Relaxed structures: Pnma Pt2Ge3(100) on F-43m DyNiSb(110)

4 cells of Pt2Ge3(100) on 3 of DyNiSb(110), with [001] along [001]; the film is strained by +1.4% and −2.8% in the plane and +0.9% along its normal. The learned potential PET-MAD placed the film on the substrate, for up to three pairs of terminations. DFT then relaxed up to 6 Å on each side of the interface, with the rest of the substrate held and the rest of the film rigid, and the same atoms of each slab alone.

The interface (30 Dy, 48 Ge, 30 Ni, 32 Pt and 30 Sb atoms), relaxed in r2SCAN+rVV10:
170
Lattice="0 6.2937 0 -13.3509 0 0 0 0 50.4" pbc="T T F"
Sb -11.126 0.064 6.582
Sb -6.675 0.064 6.582
Sb -2.225 0.064 6.582
Dy -11.129 3.194 6.641
Dy -6.678 3.194 6.641
Dy -2.228 3.194 6.641
Ni -8.904 1.507 6.834
Ni -4.454 1.507 6.834
Ni -0.004 1.507 6.834
Sb -8.903 3.159 8.873
Sb -4.452 3.159 8.873
Sb -0.002 3.159 8.873
Ni -11.126 4.696 8.891
Ni -6.676 4.696 8.891
Ni -2.225 4.696 8.891
Dy -8.9 6.29 8.896
Dy -4.45 6.29 8.896
Dy 0 6.29 8.896
Sb -11.126 0 11.127
Sb -6.675 0 11.127
Sb -2.225 0 11.127
Ni -8.901 1.573 11.127
Ni -4.45 1.573 11.127
Ni 0 1.573 11.127
Dy -11.126 3.147 11.127
Dy -6.675 3.147 11.127
Dy -2.225 3.147 11.127
Dy -8.901 0 13.352
Dy -4.45 0 13.352
Dy 0 0 13.352
Sb -8.901 3.147 13.352
Sb -4.45 3.147 13.352
Sb 0 3.147 13.352
Ni -11.126 4.72 13.352
Ni -6.675 4.72 13.352
Ni -2.225 4.72 13.352
Sb -11.126 0 15.577
Sb -6.675 0 15.577
Sb -2.225 0 15.577
Ni -8.901 1.573 15.577
Ni -4.45 1.573 15.577
Ni 0 1.573 15.577
Dy -11.126 3.147 15.577
Dy -6.675 3.147 15.577
Dy -2.225 3.147 15.577
Dy -8.901 0 17.802
Dy -4.45 0 17.802
Dy 0 0 17.802
Sb -8.901 3.147 17.802
Sb -4.45 3.147 17.802
Sb 0 3.147 17.802
Ni -11.126 4.72 17.802
Ni -6.675 4.72 17.802
Ni -2.225 4.72 17.802
Sb -11.126 0 20.027
Sb -6.675 0 20.027
Sb -2.225 0 20.027
Ni -8.901 1.573 20.027
Ni -4.45 1.573 20.027
Ni 0 1.573 20.027
Dy -11.126 3.147 20.027
Dy -6.675 3.147 20.027
Dy -2.225 3.147 20.027
Sb -8.9 3.127 22.234
Sb -4.45 3.134 22.208
Sb 0 3.134 22.208
Ni -2.225 4.729 22.231
Ni -11.13 4.724 22.252
Ni -6.671 4.724 22.252
Dy -13.349 6.283 22.27
Dy -8.901 6.276 22.295
Dy -4.452 6.283 22.27
Dy -11.164 3.108 24.406
Dy -6.637 3.108 24.406
Dy -2.225 3.102 24.36
Ni -8.9 1.545 24.487
Ni -4.425 1.54 24.479
Ni -0.025 1.54 24.48
Sb -2.225 6.281 24.531
Sb -11.174 6.291 24.59
Sb -6.626 6.291 24.589
Sb -8.9 3.45 26.338
Sb -4.346 3.359 26.431
Sb -0.105 3.36 26.431
Ni -11.243 4.728 26.711
Ni -6.558 4.729 26.711
Ni -2.225 4.801 26.692
Dy -8.898 0.196 26.906
Dy -4.309 0.27 27.021
Dy -0.142 0.27 27.021
Pt -2.225 2.578 28.175
Pt -11.76 2.539 28.28
Pt -6.043 2.539 28.279
Pt -8.901 2.422 28.672
Ge -11.857 4.973 28.997
Ge -5.945 4.973 28.997
Ge -2.226 5.069 29.063
Ge -8.902 4.918 29.492
Ge -4.031 1.822 29.704
Ge -0.421 1.822 29.705
Ge -10.563 1.572 30.144
Ge -7.24 1.573 30.144
Pt -4.073 5.742 30.623
Pt -0.378 5.742 30.624
Pt -10.737 5.602 31.049
Pt -7.065 5.603 31.049
Ge -3.913 3.373 31.717
Ge -0.538 3.373 31.718
Ge -10.609 3.255 31.921
Ge -7.193 3.255 31.921
Ge -2.226 0.288 32.27
Ge -8.901 0.244 32.524
Ge -12.351 0.331 32.592
Ge -5.452 0.331 32.592
Pt -2.226 2.575 33.451
Pt -8.901 2.544 33.62
Pt -12.329 2.586 33.609
Pt -5.474 2.586 33.608
Pt -10.57 5.038 33.809
Pt -7.233 5.038 33.809
Pt -3.895 5.038 33.809
Pt -0.557 5.038 33.809
Ge -10.57 1.018 34.858
Ge -7.232 1.018 34.858
Ge -3.895 1.018 34.858
Ge -0.557 1.018 34.858
Ge -12.239 4.326 35.566
Ge -8.901 4.326 35.566
Ge -5.564 4.326 35.566
Ge -2.226 4.326 35.566
Pt -12.239 1.956 36.512
Pt -8.901 1.956 36.512
Pt -5.564 1.956 36.512
Pt -2.226 1.956 36.512
Ge -12.239 5.949 37.49
Ge -8.902 5.949 37.49
Ge -5.564 5.949 37.49
Ge -2.226 5.949 37.49
Ge -10.57 2.801 38.163
Ge -7.233 2.801 38.163
Ge -3.895 2.801 38.163
Ge -0.557 2.801 38.163
Pt -10.571 5.104 39.119
Pt -7.233 5.104 39.119
Pt -3.895 5.104 39.119
Pt -0.557 5.104 39.119
Ge -10.565 1.191 40.095
Ge -7.227 1.191 40.095
Ge -3.889 1.191 40.095
Ge -0.551 1.191 40.095
Ge -12.236 4.182 40.837
Ge -8.898 4.182 40.837
Ge -5.56 4.182 40.837
Ge -2.222 4.182 40.837
Pt -12.234 1.927 41.882
Pt -8.896 1.927 41.882
Pt -5.558 1.927 41.882
Pt -2.22 1.927 41.882
Pt -10.566 5.751 41.997
Pt -7.228 5.751 41.997
Pt -3.89 5.751 41.997
Pt -0.552 5.751 41.997
Ge -10.566 3.405 43.171
Ge -7.228 3.405 43.171
Ge -3.891 3.405 43.171
Ge -0.553 3.405 43.171
Ge -12.235 0.192 43.786
Ge -8.897 0.192 43.786
Ge -5.559 0.192 43.786
Ge -2.221 0.192 43.786

The strained slab of Pnma Pt2Ge3(100) alone (48 Ge and 32 Pt atoms), relaxed in r2SCAN+rVV10:
80
Lattice="0 6.2937 0 -13.3509 0 0 0 0 28.8" pbc="T T F"
Pt -12.241 2.529 6.735
Pt -5.565 2.529 6.736
Pt -8.902 2.584 6.836
Pt -2.227 2.584 6.836
Ge -12.24 4.836 7.293
Ge -5.565 4.836 7.294
Ge -8.903 4.839 7.588
Ge -2.227 4.839 7.588
Ge -10.595 1.581 8.173
Ge -7.21 1.581 8.174
Ge -3.919 1.581 8.174
Ge -0.534 1.58 8.174
Pt -10.721 5.597 9.163
Pt -7.085 5.597 9.163
Pt -4.045 5.597 9.163
Pt -0.409 5.597 9.164
Ge -10.586 3.228 10.08
Ge -7.22 3.228 10.08
Ge -3.91 3.228 10.08
Ge -0.544 3.228 10.08
Ge -8.903 0.212 10.734
Ge -2.228 0.212 10.734
Ge -12.241 0.274 10.896
Ge -5.565 0.274 10.896
Pt -8.903 2.516 11.848
Pt -2.228 2.516 11.848
Pt -12.24 2.542 11.88
Pt -5.565 2.542 11.88
Pt -10.572 4.99 12.079
Pt -7.234 4.99 12.079
Pt -3.897 4.99 12.079
Pt -0.559 4.99 12.079
Ge -10.572 0.969 13.128
Ge -7.234 0.969 13.128
Ge -3.896 0.969 13.128
Ge -0.558 0.969 13.128
Ge -12.241 4.277 13.836
Ge -8.903 4.277 13.836
Ge -5.565 4.277 13.836
Ge -2.228 4.277 13.836
Pt -12.241 1.908 14.782
Pt -8.903 1.908 14.782
Pt -5.565 1.908 14.782
Pt -2.228 1.908 14.782
Ge -12.241 5.9 15.76
Ge -8.903 5.9 15.76
Ge -5.566 5.9 15.76
Ge -2.228 5.9 15.76
Ge -10.572 2.753 16.433
Ge -7.234 2.753 16.433
Ge -3.897 2.753 16.433
Ge -0.559 2.753 16.433
Pt -10.572 5.056 17.389
Pt -7.235 5.056 17.389
Pt -3.897 5.056 17.389
Pt -0.559 5.056 17.389
Ge -10.566 1.142 18.365
Ge -7.229 1.142 18.365
Ge -3.891 1.142 18.365
Ge -0.553 1.142 18.365
Ge -12.237 4.133 19.107
Ge -8.899 4.133 19.107
Ge -5.562 4.133 19.107
Ge -2.224 4.133 19.107
Pt -12.235 1.878 20.152
Pt -8.898 1.878 20.152
Pt -5.56 1.878 20.152
Pt -2.222 1.878 20.152
Pt -10.567 5.703 20.267
Pt -7.23 5.703 20.267
Pt -3.892 5.703 20.267
Pt -0.554 5.703 20.267
Ge -10.568 3.357 21.441
Ge -7.23 3.357 21.441
Ge -3.892 3.357 21.441
Ge -0.555 3.357 21.441
Ge -12.236 0.143 22.056
Ge -8.899 0.143 22.056
Ge -5.561 0.143 22.056
Ge -2.223 0.143 22.056

The interface (30 Dy, 48 Ge, 30 Ni, 32 Pt and 30 Sb atoms), relaxed in r2SCAN+rVV10:
170
Lattice="0 6.2937 0 -13.3509 0 0 0 0 51.2" pbc="T T F"
Sb -11.126 0.064 6.868
Sb -6.675 0.064 6.868
Sb -2.225 0.064 6.868
Dy -11.129 3.194 6.926
Dy -6.678 3.194 6.926
Dy -2.228 3.194 6.926
Ni -8.904 1.507 7.119
Ni -4.454 1.507 7.119
Ni -0.004 1.507 7.119
Sb -8.903 3.159 9.158
Sb -4.452 3.159 9.158
Sb -0.002 3.159 9.158
Ni -11.126 4.696 9.176
Ni -6.676 4.696 9.176
Ni -2.225 4.696 9.176
Dy -8.9 6.29 9.182
Dy -4.45 6.29 9.182
Dy 0 6.29 9.182
Sb -11.126 0 11.412
Sb -6.675 0 11.412
Sb -2.225 0 11.412
Ni -8.901 1.573 11.412
Ni -4.45 1.573 11.412
Ni 0 1.573 11.412
Dy -11.126 3.147 11.412
Dy -6.675 3.147 11.412
Dy -2.225 3.147 11.412
Dy -8.901 0 13.637
Dy -4.45 0 13.637
Dy 0 0 13.637
Sb -8.901 3.147 13.637
Sb -4.45 3.147 13.637
Sb 0 3.147 13.637
Ni -11.126 4.72 13.637
Ni -6.675 4.72 13.637
Ni -2.225 4.72 13.637
Sb -11.126 0 15.863
Sb -6.675 0 15.863
Sb -2.225 0 15.863
Ni -8.901 1.573 15.863
Ni -4.45 1.573 15.863
Ni 0 1.573 15.863
Dy -11.126 3.147 15.863
Dy -6.675 3.147 15.863
Dy -2.225 3.147 15.863
Dy -8.901 0 18.088
Dy -4.45 0 18.088
Dy 0 0 18.088
Sb -8.901 3.147 18.088
Sb -4.45 3.147 18.088
Sb 0 3.147 18.088
Ni -11.126 4.72 18.088
Ni -6.675 4.72 18.088
Ni -2.225 4.72 18.088
Sb -11.126 0 20.313
Sb -6.675 0 20.313
Sb -2.225 0 20.313
Ni -8.901 1.573 20.313
Ni -4.45 1.573 20.313
Ni 0 1.573 20.313
Dy -11.126 3.147 20.313
Dy -6.675 3.147 20.313
Dy -2.225 3.147 20.313
Sb -13.328 3.132 22.527
Sb -8.925 3.132 22.528
Sb -4.451 3.131 22.492
Ni -6.69 4.724 22.506
Ni -2.212 4.724 22.505
Dy -4.451 6.274 22.52
Ni -11.126 4.697 22.57
Dy -13.328 6.282 22.574
Dy -8.925 6.282 22.574
Ni -4.452 1.526 24.749
Dy -6.669 3.088 24.651
Dy -2.234 3.088 24.65
Ni -8.902 1.537 24.801
Ni 0 1.538 24.797
Dy -11.127 3.114 24.797
Sb -6.652 6.257 24.761
Sb -2.251 6.258 24.761
Sb -11.127 6.268 24.955
Sb -4.452 3.175 26.806
Ni -2.308 4.692 26.849
Sb -8.792 3.255 26.858
Sb -0.11 3.261 26.855
Ni -6.597 4.691 26.852
Dy -4.453 0.035 27.112
Dy -8.689 0.164 27.203
Dy -0.218 0.174 27.204
Ni -11.131 4.691 27.194
Ge -6.364 5.002 29.083
Ge -2.547 4.996 29.077
Ge -12.441 4.827 29.212
Ge -9.835 4.821 29.209
Ge -11.14 1.683 29.58
Ge -7.934 1.94 29.632
Ge -4.456 1.932 29.551
Ge -0.987 1.937 29.627
Pt -4.453 5.801 30.531
Pt -7.985 5.809 30.748
Pt -0.95 5.804 30.761
Pt -6.125 3.25 30.864
Pt -2.789 3.252 30.865
Pt -12.688 3.237 31.055
Pt -9.586 3.236 31.054
Pt -11.13 5.821 31.085
Ge -6.153 0.956 31.896
Ge -2.767 0.962 31.905
Ge -12.787 1.073 32.137
Ge -9.485 1.078 32.148
Ge -7.772 3.986 32.692
Ge -4.46 3.997 32.661
Ge -1.146 3.985 32.697
Ge -11.138 4.017 32.903
Pt -4.462 0.063 33.607
Pt -7.761 0.07 33.67
Pt -1.154 0.071 33.674
Pt -11.137 0.085 33.801
Ge -11.136 2.371 34.663
Ge -7.798 2.371 34.663
Ge -4.46 2.371 34.663
Ge -1.122 2.371 34.663
Ge -12.804 5.519 35.335
Ge -9.467 5.519 35.335
Ge -6.129 5.519 35.335
Ge -2.791 5.519 35.335
Pt -12.805 3.216 36.312
Pt -9.467 3.216 36.312
Pt -6.129 3.216 36.312
Pt -2.791 3.216 36.312
Ge -12.805 0.847 37.259
Ge -9.467 0.847 37.259
Ge -6.129 0.847 37.259
Ge -2.792 0.847 37.259
Ge -11.136 4.155 37.967
Ge -7.798 4.155 37.967
Ge -4.46 4.155 37.967
Ge -1.123 4.155 37.967
Pt -11.136 0.134 39.017
Pt -7.798 0.134 39.017
Pt -4.46 0.134 39.017
Pt -1.123 0.134 39.017
Pt -12.805 2.606 39.241
Pt -9.467 2.606 39.241
Pt -6.13 2.606 39.241
Pt -2.792 2.606 39.241
Ge -12.802 4.895 40.276
Ge -9.464 4.895 40.276
Ge -6.126 4.895 40.276
Ge -2.788 4.895 40.276
Ge -11.135 1.887 40.995
Ge -7.797 1.887 40.995
Ge -4.46 1.887 40.995
Ge -1.122 1.887 40.995
Pt -11.134 5.811 41.954
Pt -7.796 5.811 41.954
Pt -4.458 5.811 41.954
Pt -1.121 5.811 41.954
Ge -11.134 3.51 42.901
Ge -7.796 3.51 42.901
Ge -4.458 3.51 42.901
Ge -1.121 3.51 42.901
Ge -12.803 0.25 43.691
Ge -9.465 0.25 43.691
Ge -6.127 0.25 43.691
Ge -2.789 0.25 43.691
Pt -12.803 2.559 44.298
Pt -9.465 2.559 44.298
Pt -6.127 2.559 44.298
Pt -2.789 2.559 44.298

The strained slab of Pnma Pt2Ge3(100) alone (48 Ge and 32 Pt atoms), relaxed in r2SCAN+rVV10:
80
Lattice="0 6.2937 0 -13.3509 0 0 0 0 28.8" pbc="T T F"
Ge -12.81 4.977 6.744
Ge -9.472 4.977 6.744
Ge -6.135 4.977 6.744
Ge -2.797 4.977 6.744
Ge -11.141 1.736 7.492
Ge -7.803 1.736 7.492
Ge -4.466 1.736 7.492
Ge -1.128 1.736 7.492
Pt -11.141 5.632 8.541
Pt -7.804 5.632 8.541
Pt -4.466 5.632 8.541
Pt -1.128 5.632 8.541
Pt -12.81 3.215 8.694
Pt -9.472 3.215 8.694
Pt -6.135 3.215 8.694
Pt -2.797 3.215 8.694
Ge -12.81 0.921 9.747
Ge -9.473 0.921 9.747
Ge -6.135 0.921 9.747
Ge -2.797 0.921 9.747
Ge -11.141 3.962 10.488
Ge -7.804 3.962 10.488
Ge -4.466 3.962 10.488
Ge -1.128 3.962 10.488
Pt -11.142 0.021 11.444
Pt -7.804 0.021 11.444
Pt -4.466 0.021 11.444
Pt -1.129 0.021 11.444
Ge -11.142 2.309 12.394
Ge -7.804 2.309 12.394
Ge -4.466 2.309 12.394
Ge -1.129 2.309 12.394
Ge -12.811 5.456 13.066
Ge -9.473 5.456 13.066
Ge -6.135 5.456 13.066
Ge -2.798 5.456 13.066
Pt -12.811 3.154 14.043
Pt -9.473 3.154 14.043
Pt -6.135 3.154 14.043
Pt -2.798 3.154 14.043
Ge -12.811 0.785 14.99
Ge -9.473 0.785 14.99
Ge -6.136 0.785 14.99
Ge -2.798 0.785 14.99
Ge -11.142 4.093 15.698
Ge -7.804 4.093 15.698
Ge -4.467 4.093 15.698
Ge -1.129 4.093 15.698
Pt -11.142 0.072 16.748
Pt -7.804 0.072 16.748
Pt -4.467 0.072 16.748
Pt -1.129 0.072 16.748
Pt -12.811 2.544 16.972
Pt -9.473 2.544 16.972
Pt -6.136 2.544 16.972
Pt -2.798 2.544 16.972
Ge -12.808 4.833 18.007
Ge -9.47 4.833 18.007
Ge -6.132 4.833 18.007
Ge -2.795 4.833 18.007
Ge -11.141 1.824 18.726
Ge -7.803 1.824 18.726
Ge -4.466 1.824 18.726
Ge -1.128 1.824 18.726
Pt -11.14 5.748 19.684
Pt -7.802 5.748 19.684
Pt -4.465 5.748 19.684
Pt -1.127 5.748 19.684
Ge -11.14 3.447 20.632
Ge -7.802 3.447 20.632
Ge -4.465 3.447 20.632
Ge -1.127 3.447 20.632
Ge -12.809 0.188 21.422
Ge -9.471 0.188 21.422
Ge -6.133 0.188 21.422
Ge -2.796 0.188 21.422
Pt -12.809 2.497 22.029
Pt -9.471 2.497 22.029
Pt -6.133 2.497 22.029
Pt -2.796 2.497 22.029
